Relaxed structures from a DFT study of an adlayer of SiH on Co/Si-terminated CoSi2(110)

They can include metastable forms and reference structures, such as a clean host or a free molecule. Learned potentials proposed many of the starting structures, and made any amorphous part.

A slab (Co30HSi61), relaxed in rev-vdW-DF2 with the first 54 atoms held:
92
Lattice="11.3475 0 0 -3.7825 10.6985 0 0 0 25" pbc="T T F"
Co 0 0 6
Si 6.935 0.446 6
Si 9.456 1.337 6
Co 5.043 1.783 6
Si 0.63 2.229 6
Si 3.152 3.12 6
Co -1.261 3.566 6
Si 5.674 4.012 6
Si 8.195 4.904 6
Co 3.783 5.349 6
Si -0.63 5.795 6
Si 1.891 6.687 6
Co -2.522 7.132 6
Si 4.413 7.578 6
Si 6.935 8.47 6
Co 2.522 8.915 6
Si -1.891 9.361 6
Si 0.63 10.253 6
Si 1.261 0.446 7.891
Co 8.195 0.892 7.891
Si 3.783 1.337 7.891
Si 6.304 2.229 7.891
Co 1.891 2.675 7.891
Si 8.826 3.12 7.891
Si 0 4.012 7.891
Co 6.935 4.458 7.891
Si 2.522 4.904 7.891
Si 5.043 5.795 7.891
Co 0.63 6.241 7.891
Si 7.565 6.687 7.891
Si -1.261 7.578 7.891
Co 5.674 8.024 7.891
Si 1.261 8.47 7.891
Si 3.782 9.361 7.891
Co -0.63 9.807 7.891
Si 6.304 10.253 7.891
Co 0 0 9.783
Si 6.935 0.446 9.783
Si 9.456 1.337 9.783
Co 5.043 1.783 9.783
Si 0.63 2.229 9.783
Si 3.152 3.12 9.783
Co -1.261 3.566 9.783
Si 5.674 4.012 9.783
Si 8.195 4.904 9.783
Co 3.783 5.349 9.783
Si -0.63 5.795 9.783
Si 1.891 6.687 9.783
Co -2.522 7.132 9.783
Si 4.413 7.578 9.783
Si 6.935 8.47 9.783
Co 2.522 8.915 9.783
Si -1.891 9.361 9.783
Si 0.63 10.253 9.783
Co 8.184 0.929 11.611
Co 6.935 4.458 11.639
Co 5.685 7.987 11.611
Si 3.828 9.38 11.619
Si 6.259 10.234 11.619
Si 1.19 0.406 11.734
Si 3.796 1.342 11.693
Si 6.283 2.252 11.663
Co 1.851 2.63 11.714
Si 8.833 3.149 11.665
Si -0.006 4.031 11.691
Si 2.527 4.884 11.691
Si 5.036 5.766 11.665
Co 0.671 6.285 11.714
Si 7.586 6.664 11.663
Si -1.275 7.574 11.693
Si 1.331 8.509 11.734
Co -0.63 9.807 11.79
Si 0.476 2.114 13.497
Si 3.209 3.128 13.486
Si -0.688 5.788 13.486
Si 2.046 6.801 13.497
Si -2.107 9.333 13.483
Si 0.846 10.281 13.483
Si 7.013 0.606 13.597
Si 9.316 1.415 13.589
Co 5.073 1.815 13.566
Co 10.064 3.58 13.557
Si 5.723 4.035 13.56
Si 8.146 4.88 13.559
Co 3.805 5.335 13.557
Co 8.796 7.1 13.567
Si 4.554 7.5 13.589
Si 6.856 8.31 13.597
Co 2.842 9.036 13.623
Co 7.245 10.578 13.623
Si 5.043 9.807 14.696
H 5.043 9.807 16.196

A slab (Co30HSi61), relaxed in rev-vdW-DF2 with the first 54 atoms held:
92
Lattice="11.3475 0 0 -3.7825 10.6985 0 0 0 25" pbc="T T F"
Co 0 0 6
Si 6.935 0.446 6
Si 9.456 1.337 6
Co 5.043 1.783 6
Si 0.63 2.229 6
Si 3.152 3.12 6
Co -1.261 3.566 6
Si 5.674 4.012 6
Si 8.195 4.904 6
Co 3.783 5.349 6
Si -0.63 5.795 6
Si 1.891 6.687 6
Co -2.522 7.132 6
Si 4.413 7.578 6
Si 6.935 8.47 6
Co 2.522 8.915 6
Si -1.891 9.361 6
Si 0.63 10.253 6
Si 1.261 0.446 7.891
Co 8.195 0.892 7.891
Si 3.783 1.337 7.891
Si 6.304 2.229 7.891
Co 1.891 2.675 7.891
Si 8.826 3.12 7.891
Si 0 4.012 7.891
Co 6.935 4.458 7.891
Si 2.522 4.904 7.891
Si 5.043 5.795 7.891
Co 0.63 6.241 7.891
Si 7.565 6.687 7.891
Si -1.261 7.578 7.891
Co 5.674 8.024 7.891
Si 1.261 8.47 7.891
Si 3.782 9.361 7.891
Co -0.63 9.807 7.891
Si 6.304 10.253 7.891
Co 0 0 9.783
Si 6.935 0.446 9.783
Si 9.456 1.337 9.783
Co 5.043 1.783 9.783
Si 0.63 2.229 9.783
Si 3.152 3.12 9.783
Co -1.261 3.566 9.783
Si 5.674 4.012 9.783
Si 8.195 4.904 9.783
Co 3.783 5.349 9.783
Si -0.63 5.795 9.783
Si 1.891 6.687 9.783
Co -2.522 7.132 9.783
Si 4.413 7.578 9.783
Si 6.935 8.47 9.783
Co 2.522 8.915 9.783
Si -1.891 9.361 9.783
Si 0.63 10.253 9.783
Co 8.192 0.897 11.649
Co 1.889 2.67 11.62
Co 6.936 4.463 11.62
Co 0.634 6.236 11.647
Co 5.674 8.011 11.649
Co -0.631 9.82 11.646
Si 1.232 0.445 11.704
Si 3.798 1.352 11.706
Si 6.284 2.236 11.703
Si 8.837 3.134 11.693
Si -0.012 4 11.694
Si 2.541 4.896 11.703
Si 5.027 5.78 11.706
Si 7.595 6.687 11.704
Si -1.26 7.584 11.695
Si 1.264 8.474 11.686
Si 3.779 9.357 11.686
Si 6.303 10.247 11.694
Si 6.886 0.469 13.517
Si 9.44 1.333 13.528
Si -0.609 5.802 13.531
Si 1.934 6.662 13.52
Si 4.394 7.535 13.522
Si 6.931 8.454 13.525
Co 2.521 8.915 13.547
Si -1.883 9.378 13.527
Si 0.644 10.295 13.524
Co 5.022 1.846 13.621
Si 0.609 2.215 13.584
Si 2.885 3.023 13.588
Co -1.261 3.567 13.558
Si 5.94 4.108 13.587
Si 8.217 4.919 13.584
Co 3.801 5.286 13.621
Co -2.494 7.151 13.575
Co 7.539 10.68 13.575
Si 4.412 3.568 15.159
H 4.414 3.566 16.652

A slab (Co30H3Si63), relaxed in rev-vdW-DF2 with the first 54 atoms held:
96
Lattice="11.3475 0 0 -3.7825 10.6985 0 0 0 25" pbc="T T F"
Co 0 0 6
Si 6.935 0.446 6
Si 9.456 1.337 6
Co 5.043 1.783 6
Si 0.63 2.229 6
Si 3.152 3.12 6
Co -1.261 3.566 6
Si 5.674 4.012 6
Si 8.195 4.904 6
Co 3.783 5.349 6
Si -0.63 5.795 6
Si 1.891 6.687 6
Co -2.522 7.132 6
Si 4.413 7.578 6
Si 6.935 8.47 6
Co 2.522 8.915 6
Si -1.891 9.361 6
Si 0.63 10.253 6
Si 1.261 0.446 7.891
Co 8.195 0.892 7.891
Si 3.783 1.337 7.891
Si 6.304 2.229 7.891
Co 1.891 2.675 7.891
Si 8.826 3.12 7.891
Si 0 4.012 7.891
Co 6.935 4.458 7.891
Si 2.522 4.904 7.891
Si 5.043 5.795 7.891
Co 0.63 6.241 7.891
Si 7.565 6.687 7.891
Si -1.261 7.578 7.891
Co 5.674 8.024 7.891
Si 1.261 8.47 7.891
Si 3.782 9.361 7.891
Co -0.63 9.807 7.891
Si 6.304 10.253 7.891
Co 0 0 9.783
Si 6.935 0.446 9.783
Si 9.456 1.337 9.783
Co 5.043 1.783 9.783
Si 0.63 2.229 9.783
Si 3.152 3.12 9.783
Co -1.261 3.566 9.783
Si 5.674 4.012 9.783
Si 8.195 4.904 9.783
Co 3.783 5.349 9.783
Si -0.63 5.795 9.783
Si 1.891 6.687 9.783
Co -2.522 7.132 9.783
Si 4.413 7.578 9.783
Si 6.935 8.47 9.783
Co 2.522 8.915 9.783
Si -1.891 9.361 9.783
Si 0.63 10.253 9.783
Si 1.31 0.473 11.61
Si 3.733 1.31 11.61
Co 1.892 2.72 11.613
Co 0.631 6.241 11.624
Co -0.631 9.761 11.613
Si 6.234 2.176 11.719
Si 8.837 3.125 11.678
Si -0.022 4.029 11.663
Co 6.873 4.406 11.741
Si 2.53 4.935 11.667
Si 5.038 5.824 11.695
Si 7.57 6.657 11.695
Si -1.269 7.547 11.667
Co 5.735 8.076 11.741
Si 1.282 8.452 11.664
Si 3.771 9.357 11.678
Si 6.374 10.305 11.719
Co 8.195 0.892 11.788
Si 6.71 0.421 13.481
Si 9.681 1.363 13.48
Si 8.211 4.87 13.532
Si -0.581 5.814 13.525
Si 1.842 6.668 13.525
Si 4.397 7.611 13.532
Co 0.339 0.132 13.607
Co 4.705 1.652 13.605
Si 0.72 2.397 13.59
Si 3.031 3.245 13.614
Co -1.246 3.597 13.573
Si 5.593 3.825 13.617
Co 3.768 5.435 13.579
Co 8.84 7.047 13.579
Si 7.017 8.656 13.616
Co 2.508 8.885 13.573
Si -1.77 9.237 13.614
Si 0.541 10.085 13.59
Si 2.523 0.891 14.688
Si 5.356 5.566 15.217
Si 7.25 6.915 15.217
H 2.525 0.892 16.19
H 4.945 5.235 16.623
H 7.659 7.246 16.623

A slab (Co30H3Si63), relaxed in rev-vdW-DF2 with the first 54 atoms held:
96
Lattice="11.3475 0 0 -3.7825 10.6985 0 0 0 25" pbc="T T F"
Co 0 0 6
Si 6.935 0.446 6
Si 9.456 1.337 6
Co 5.043 1.783 6
Si 0.63 2.229 6
Si 3.152 3.12 6
Co -1.261 3.566 6
Si 5.674 4.012 6
Si 8.195 4.904 6
Co 3.783 5.349 6
Si -0.63 5.795 6
Si 1.891 6.687 6
Co -2.522 7.132 6
Si 4.413 7.578 6
Si 6.935 8.47 6
Co 2.522 8.915 6
Si -1.891 9.361 6
Si 0.63 10.253 6
Si 1.261 0.446 7.891
Co 8.195 0.892 7.891
Si 3.783 1.337 7.891
Si 6.304 2.229 7.891
Co 1.891 2.675 7.891
Si 8.826 3.12 7.891
Si 0 4.012 7.891
Co 6.935 4.458 7.891
Si 2.522 4.904 7.891
Si 5.043 5.795 7.891
Co 0.63 6.241 7.891
Si 7.565 6.687 7.891
Si -1.261 7.578 7.891
Co 5.674 8.024 7.891
Si 1.261 8.47 7.891
Si 3.782 9.361 7.891
Co -0.63 9.807 7.891
Si 6.304 10.253 7.891
Co 0 0 9.783
Si 6.935 0.446 9.783
Si 9.456 1.337 9.783
Co 5.043 1.783 9.783
Si 0.63 2.229 9.783
Si 3.152 3.12 9.783
Co -1.261 3.566 9.783
Si 5.674 4.012 9.783
Si 8.195 4.904 9.783
Co 3.783 5.349 9.783
Si -0.63 5.795 9.783
Si 1.891 6.687 9.783
Co -2.522 7.132 9.783
Si 4.413 7.578 9.783
Si 6.935 8.47 9.783
Co 2.522 8.915 9.783
Si -1.891 9.361 9.783
Si 0.63 10.253 9.783
Si 1.236 0.423 11.645
Si 3.816 1.335 11.641
Co 1.906 2.624 11.609
Si 0.038 4.007 11.625
Si 2.495 4.875 11.628
Co 8.217 0.923 11.669
Si 6.309 2.234 11.674
Si 8.895 3.143 11.734
Co 6.95 4.463 11.735
Si 4.98 5.748 11.731
Co 0.612 6.285 11.672
Si 7.582 6.694 11.692
Si -1.281 7.605 11.653
Co 5.647 7.974 11.672
Si 1.272 8.504 11.666
Si 3.785 9.372 11.696
Co -0.629 9.818 11.727
Si 6.301 10.225 11.685
Si 6.944 0.419 13.534
Si 9.531 1.412 13.513
Co 5.061 1.792 13.539
Si 5.546 4.022 13.51
Si 8.342 4.902 13.511
Si 4.366 7.489 13.535
Si 6.941 8.425 13.535
Co 7.557 10.677 13.548
Si 0.759 2.129 13.563
Si 3.106 2.966 13.553
Co -0.965 3.641 13.636
Co 3.503 5.218 13.645
Si -0.554 5.855 13.608
Si 1.822 6.703 13.575
Co -2.464 7.133 13.587
Co 2.518 8.856 13.591
Si -1.929 9.41 13.574
Si 0.623 10.345 13.575
Si 1.271 4.398 14.715
Si -1.073 7.728 15.26
Si 1.031 8.676 15.272
H 1.269 4.395 16.217
H -1.595 7.536 16.656
H 1.431 9.054 16.67

A slab (Co30H3Si63), relaxed in rev-vdW-DF2 with the first 54 atoms held:
96
Lattice="11.3475 0 0 -3.7825 10.6985 0 0 0 25" pbc="T T F"
Co 0 0 6
Si 6.935 0.446 6
Si 9.456 1.337 6
Co 5.043 1.783 6
Si 0.63 2.229 6
Si 3.152 3.12 6
Co -1.261 3.566 6
Si 5.674 4.012 6
Si 8.195 4.904 6
Co 3.783 5.349 6
Si -0.63 5.795 6
Si 1.891 6.687 6
Co -2.522 7.132 6
Si 4.413 7.578 6
Si 6.935 8.47 6
Co 2.522 8.915 6
Si -1.891 9.361 6
Si 0.63 10.253 6
Si 1.261 0.446 7.891
Co 8.195 0.892 7.891
Si 3.783 1.337 7.891
Si 6.304 2.229 7.891
Co 1.891 2.675 7.891
Si 8.826 3.12 7.891
Si 0 4.012 7.891
Co 6.935 4.458 7.891
Si 2.522 4.904 7.891
Si 5.043 5.795 7.891
Co 0.63 6.241 7.891
Si 7.565 6.687 7.891
Si -1.261 7.578 7.891
Co 5.674 8.024 7.891
Si 1.261 8.47 7.891
Si 3.782 9.361 7.891
Co -0.63 9.807 7.891
Si 6.304 10.253 7.891
Co 0 0 9.783
Si 6.935 0.446 9.783
Si 9.456 1.337 9.783
Co 5.043 1.783 9.783
Si 0.63 2.229 9.783
Si 3.152 3.12 9.783
Co -1.261 3.566 9.783
Si 5.674 4.012 9.783
Si 8.195 4.904 9.783
Co 3.783 5.349 9.783
Si -0.63 5.795 9.783
Si 1.891 6.687 9.783
Co -2.522 7.132 9.783
Si 4.413 7.578 9.783
Si 6.935 8.47 9.783
Co 2.522 8.915 9.783
Si -1.891 9.361 9.783
Si 0.63 10.253 9.783
Co 8.218 0.966 11.641
Co 1.866 2.597 11.645
Si 0.039 4.062 11.613
Si 2.473 4.862 11.622
Si 7.573 6.671 11.633
Co 5.635 7.943 11.65
Si 3.808 9.408 11.637
Si 6.264 10.211 11.626
Si 1.186 0.38 11.722
Si 3.817 1.356 11.685
Si 6.287 2.256 11.653
Si 8.902 3.153 11.678
Co 6.967 4.445 11.746
Si 4.973 5.711 11.723
Co 0.641 6.332 11.657
Si -1.315 7.583 11.693
Si 1.337 8.536 11.717
Co -0.624 9.812 11.813
Si 8.428 4.785 13.535
Si 4.384 7.422 13.55
Si -2.099 9.288 13.475
Si 0.857 10.355 13.472
Si 7.043 0.691 13.627
Si 9.449 1.48 13.593
Co 5.084 1.906 13.58
Si 0.702 2.019 13.64
Si 3.035 2.958 13.628
Co -0.918 3.648 13.608
Co 3.351 5.254 13.646
Si -0.589 5.957 13.612
Si 1.776 6.901 13.648
Co 8.691 7.068 13.62
Si 6.741 8.265 13.616
Si 5.62 4.238 13.669
Co 2.829 9.099 13.668
Co 7.251 10.504 13.661
Si 1.219 4.455 14.695
Si 5.021 9.879 14.716
Si 6.832 6.064 14.852
H 1.223 4.451 16.2
H 5.035 9.864 16.22
H 6.809 6.151 16.352

A slab (Co30H3Si63), relaxed in rev-vdW-DF2 with the first 54 atoms held:
96
Lattice="11.3475 0 0 -3.7825 10.6985 0 0 0 25" pbc="T T F"
Co 0 0 6
Si 6.935 0.446 6
Si 9.456 1.337 6
Co 5.043 1.783 6
Si 0.63 2.229 6
Si 3.152 3.12 6
Co -1.261 3.566 6
Si 5.674 4.012 6
Si 8.195 4.904 6
Co 3.783 5.349 6
Si -0.63 5.795 6
Si 1.891 6.687 6
Co -2.522 7.132 6
Si 4.413 7.578 6
Si 6.935 8.47 6
Co 2.522 8.915 6
Si -1.891 9.361 6
Si 0.63 10.253 6
Si 1.261 0.446 7.891
Co 8.195 0.892 7.891
Si 3.783 1.337 7.891
Si 6.304 2.229 7.891
Co 1.891 2.675 7.891
Si 8.826 3.12 7.891
Si 0 4.012 7.891
Co 6.935 4.458 7.891
Si 2.522 4.904 7.891
Si 5.043 5.795 7.891
Co 0.63 6.241 7.891
Si 7.565 6.687 7.891
Si -1.261 7.578 7.891
Co 5.674 8.024 7.891
Si 1.261 8.47 7.891
Si 3.782 9.361 7.891
Co -0.63 9.807 7.891
Si 6.304 10.253 7.891
Co 0 0 9.783
Si 6.935 0.446 9.783
Si 9.456 1.337 9.783
Co 5.043 1.783 9.783
Si 0.63 2.229 9.783
Si 3.152 3.12 9.783
Co -1.261 3.566 9.783
Si 5.674 4.012 9.783
Si 8.195 4.904 9.783
Co 3.783 5.349 9.783
Si -0.63 5.795 9.783
Si 1.891 6.687 9.783
Co -2.522 7.132 9.783
Si 4.413 7.578 9.783
Si 6.935 8.47 9.783
Co 2.522 8.915 9.783
Si -1.891 9.361 9.783
Si 0.63 10.253 9.783
Co 8.2 0.896 11.635
Co 1.905 2.686 11.634
Co 0.632 6.256 11.632
Co -0.644 9.801 11.624
Si 1.255 0.455 11.682
Si 3.784 1.327 11.689
Si 6.282 2.194 11.686
Si 8.856 3.118 11.68
Si 0.002 4.019 11.695
Co 6.919 4.437 11.704
Si 2.527 4.912 11.693
Si 5.037 5.79 11.686
Si 7.554 6.673 11.675
Si -1.283 7.575 11.689
Co 5.683 8.026 11.708
Si 1.271 8.485 11.695
Si 3.757 9.364 11.684
Si 6.315 10.273 11.672
Co 0.004 0.029 13.531
Si 0.669 2.25 13.529
Si 3.178 3.114 13.544
Si -0.616 5.816 13.512
Si 1.879 6.723 13.52
Si 4.34 7.632 13.537
Si 7.178 0.525 13.572
Si 9.488 1.367 13.565
Co 5.041 1.675 13.59
Co -1.248 3.586 13.573
Si 5.68 3.873 13.576
Si 8.205 4.852 13.554
Co 3.795 5.41 13.587
Co 8.784 7.059 13.573
Si 6.858 8.568 13.634
Co 2.489 8.984 13.61
Si -1.948 9.306 13.563
Si 0.34 10.117 13.607
Si 5.649 0.009 15.165
Si 5.333 5.549 15.245
Si 7.257 6.828 15.239
H 4.95 5.118 16.633
H 7.725 7.154 16.629
H 5.688 0.004 16.659

A slab (Co30H6Si66), relaxed in rev-vdW-DF2 with the first 54 atoms held:
102
Lattice="11.3475 0 0 -3.7825 10.6985 0 0 0 25" pbc="T T F"
Co 0 0 6
Si 6.935 0.446 6
Si 9.456 1.337 6
Co 5.043 1.783 6
Si 0.63 2.229 6
Si 3.152 3.12 6
Co -1.261 3.566 6
Si 5.674 4.012 6
Si 8.195 4.904 6
Co 3.783 5.349 6
Si -0.63 5.795 6
Si 1.891 6.687 6
Co -2.522 7.132 6
Si 4.413 7.578 6
Si 6.935 8.47 6
Co 2.522 8.915 6
Si -1.891 9.361 6
Si 0.63 10.253 6
Si 1.261 0.446 7.891
Co 8.195 0.892 7.891
Si 3.783 1.337 7.891
Si 6.304 2.229 7.891
Co 1.891 2.675 7.891
Si 8.826 3.12 7.891
Si 0 4.012 7.891
Co 6.935 4.458 7.891
Si 2.522 4.904 7.891
Si 5.043 5.795 7.891
Co 0.63 6.241 7.891
Si 7.565 6.687 7.891
Si -1.261 7.578 7.891
Co 5.674 8.024 7.891
Si 1.261 8.47 7.891
Si 3.782 9.361 7.891
Co -0.63 9.807 7.891
Si 6.304 10.253 7.891
Co 0 0 9.783
Si 6.935 0.446 9.783
Si 9.456 1.337 9.783
Co 5.043 1.783 9.783
Si 0.63 2.229 9.783
Si 3.152 3.12 9.783
Co -1.261 3.566 9.783
Si 5.674 4.012 9.783
Si 8.195 4.904 9.783
Co 3.783 5.349 9.783
Si -0.63 5.795 9.783
Si 1.891 6.687 9.783
Co -2.522 7.132 9.783
Si 4.413 7.578 9.783
Si 6.935 8.47 9.783
Co 2.522 8.915 9.783
Si -1.891 9.361 9.783
Si 0.63 10.253 9.783
Co 8.181 0.935 11.61
Si 6.286 2.223 11.624
Si 8.854 3.122 11.623
Co 6.954 4.407 11.607
Si 5.085 5.779 11.618
Si 7.541 6.647 11.612
Co 5.669 8.029 11.601
Si 3.798 9.403 11.615
Si 6.261 10.267 11.608
Si 1.197 0.426 11.724
Si 3.783 1.309 11.662
Si 0.016 4.028 11.666
Si 2.59 4.919 11.744
Si -1.341 7.542 11.749
Si 1.323 8.517 11.738
Co 1.9 2.664 11.768
Co -0.677 9.778 11.808
Co 0.668 6.281 11.876
Si 6.991 0.571 13.547
Co 5.068 1.793 13.528
Co -1.266 3.58 13.523
Si 4.532 7.619 13.537
Si 6.823 8.419 13.538
Si 9.336 1.432 13.553
Si 0.539 2.105 13.578
Si 3.264 3.185 13.575
Si 5.802 3.947 13.55
Si 8.155 4.746 13.557
Co 8.529 6.974 13.64
Si -2.112 9.312 13.596
Si 0.754 10.284 13.57
Co 7.267 10.617 13.61
Co 4.087 5.444 13.655
Si -0.763 5.805 13.652
Si 2.079 6.765 13.669
Co 2.812 9.027 13.651
Si 6.343 6.156 14.74
Si 4.988 9.896 14.739
Si 0.232 3.993 15.188
Si 2.415 4.865 15.197
Si -1.143 7.7 15.179
Si 1.105 8.475 15.189
H 6.321 6.182 16.241
H 4.995 9.876 16.24
H -0.123 3.738 16.627
H 2.835 4.952 16.636
H -1.54 7.595 16.624
H 1.454 8.697 16.634

A slab (Co30H6Si66), relaxed in rev-vdW-DF2 with the first 54 atoms held:
102
Lattice="11.3475 0 0 -3.7825 10.6985 0 0 0 25" pbc="T T F"
Co 0 0 6
Si 6.935 0.446 6
Si 9.456 1.337 6
Co 5.043 1.783 6
Si 0.63 2.229 6
Si 3.152 3.12 6
Co -1.261 3.566 6
Si 5.674 4.012 6
Si 8.195 4.904 6
Co 3.783 5.349 6
Si -0.63 5.795 6
Si 1.891 6.687 6
Co -2.522 7.132 6
Si 4.413 7.578 6
Si 6.935 8.47 6
Co 2.522 8.915 6
Si -1.891 9.361 6
Si 0.63 10.253 6
Si 1.261 0.446 7.891
Co 8.195 0.892 7.891
Si 3.783 1.337 7.891
Si 6.304 2.229 7.891
Co 1.891 2.675 7.891
Si 8.826 3.12 7.891
Si 0 4.012 7.891
Co 6.935 4.458 7.891
Si 2.522 4.904 7.891
Si 5.043 5.795 7.891
Co 0.63 6.241 7.891
Si 7.565 6.687 7.891
Si -1.261 7.578 7.891
Co 5.674 8.024 7.891
Si 1.261 8.47 7.891
Si 3.782 9.361 7.891
Co -0.63 9.807 7.891
Si 6.304 10.253 7.891
Co 0 0 9.783
Si 6.935 0.446 9.783
Si 9.456 1.337 9.783
Co 5.043 1.783 9.783
Si 0.63 2.229 9.783
Si 3.152 3.12 9.783
Co -1.261 3.566 9.783
Si 5.674 4.012 9.783
Si 8.195 4.904 9.783
Co 3.783 5.349 9.783
Si -0.63 5.795 9.783
Si 1.891 6.687 9.783
Co -2.522 7.132 9.783
Si 4.413 7.578 9.783
Si 6.935 8.47 9.783
Co 2.522 8.915 9.783
Si -1.891 9.361 9.783
Si 0.63 10.253 9.783
Co 8.203 0.874 11.584
Si 6.334 2.241 11.585
Si 8.784 3.132 11.595
Si 7.583 6.697 11.617
Co 5.683 7.989 11.642
Si 3.8 9.346 11.61
Si 6.296 10.236 11.594
Si 1.221 0.424 11.712
Si 3.841 1.357 11.72
Si -0.066 3.992 11.746
Co 6.885 4.504 11.656
Si 2.558 4.89 11.748
Si 4.993 5.794 11.663
Si -1.27 7.593 11.693
Si 1.321 8.495 11.724
Co 1.881 2.655 11.809
Co 0.643 6.237 11.776
Co -0.595 9.829 11.781
Si 7.074 0.484 13.512
Si 9.364 1.313 13.495
Si 8.122 4.933 13.512
Si 4.508 7.603 13.539
Si 6.888 8.441 13.513
Si -2.037 9.356 13.517
Si 0.85 10.343 13.5
Co 5.335 1.885 13.59
Si 0.462 2.149 13.601
Si 3.297 3.026 13.62
Co 9.799 3.497 13.611
Si 5.713 4.085 13.573
Si -0.708 5.79 13.624
Si 1.967 6.79 13.56
Co 8.759 7.089 13.588
Co 2.763 9.002 13.637
Co 7.335 10.623 13.596
Co 3.83 5.482 13.725
Si 7.603 2.714 14.716
Si 5.123 9.802 14.746
Si 0.076 4.079 15.181
Si 2.388 4.519 15.218
Si 7.36 6.851 15.323
Si 5.361 5.693 15.361
H 7.604 2.659 16.217
H 5.107 9.812 16.247
H -0.333 3.969 16.623
H 2.768 4.44 16.671
H 7.679 7.409 16.686
H 5.079 5.188 16.751

A slab (Co30H6Si66), relaxed in rev-vdW-DF2 with the first 54 atoms held:
102
Lattice="11.3475 0 0 -3.7825 10.6985 0 0 0 25" pbc="T T F"
Co 0 0 6
Si 6.935 0.446 6
Si 9.456 1.337 6
Co 5.043 1.783 6
Si 0.63 2.229 6
Si 3.152 3.12 6
Co -1.261 3.566 6
Si 5.674 4.012 6
Si 8.195 4.904 6
Co 3.783 5.349 6
Si -0.63 5.795 6
Si 1.891 6.687 6
Co -2.522 7.132 6
Si 4.413 7.578 6
Si 6.935 8.47 6
Co 2.522 8.915 6
Si -1.891 9.361 6
Si 0.63 10.253 6
Si 1.261 0.446 7.891
Co 8.195 0.892 7.891
Si 3.783 1.337 7.891
Si 6.304 2.229 7.891
Co 1.891 2.675 7.891
Si 8.826 3.12 7.891
Si 0 4.012 7.891
Co 6.935 4.458 7.891
Si 2.522 4.904 7.891
Si 5.043 5.795 7.891
Co 0.63 6.241 7.891
Si 7.565 6.687 7.891
Si -1.261 7.578 7.891
Co 5.674 8.024 7.891
Si 1.261 8.47 7.891
Si 3.782 9.361 7.891
Co -0.63 9.807 7.891
Si 6.304 10.253 7.891
Co 0 0 9.783
Si 6.935 0.446 9.783
Si 9.456 1.337 9.783
Co 5.043 1.783 9.783
Si 0.63 2.229 9.783
Si 3.152 3.12 9.783
Co -1.261 3.566 9.783
Si 5.674 4.012 9.783
Si 8.195 4.904 9.783
Co 3.783 5.349 9.783
Si -0.63 5.795 9.783
Si 1.891 6.687 9.783
Co -2.522 7.132 9.783
Si 4.413 7.578 9.783
Si 6.935 8.47 9.783
Co 2.522 8.915 9.783
Si -1.891 9.361 9.783
Si 0.63 10.253 9.783
Si 1.282 0.489 11.613
Si 3.761 1.294 11.613
Si -0.012 4.017 11.639
Co 6.934 4.383 11.627
Si 5.094 5.828 11.626
Si 7.514 6.654 11.626
Co 5.674 8.098 11.626
Si 1.273 8.465 11.639
Co 8.195 0.891 11.729
Si 6.248 2.18 11.702
Co 1.939 2.771 11.706
Si 8.852 3.096 11.659
Si 2.615 4.985 11.72
Si -1.354 7.497 11.72
Si 3.756 9.385 11.659
Co -0.678 9.71 11.705
Si 6.361 10.301 11.702
Co 0.631 6.241 11.858
Si 6.801 0.465 13.496
Si 9.59 1.317 13.495
Co 0.251 0.068 13.605
Co 4.792 1.714 13.606
Si 0.701 2.284 13.564
Si 3.185 3.288 13.616
Co -1.227 3.517 13.562
Si 5.754 3.889 13.594
Si 8.135 4.705 13.598
Si -0.827 5.757 13.601
Si 2.087 6.724 13.604
Si 4.474 7.776 13.598
Si 6.854 8.592 13.595
Co 2.488 8.963 13.563
Si -1.925 9.192 13.615
Si 0.558 10.197 13.563
Co 4.135 5.508 13.656
Co 8.474 6.975 13.656
Si 2.523 0.893 14.737
Si 6.304 6.24 14.724
Si 0.189 4.158 15.22
Si 2.394 4.992 15.222
Si -1.134 7.483 15.223
Si 1.065 8.331 15.219
H 2.526 0.892 16.243
H 6.305 6.24 16.229
H -0.191 3.857 16.645
H 1.436 8.647 16.643
H 2.83 5.114 16.653
H -1.567 7.354 16.655
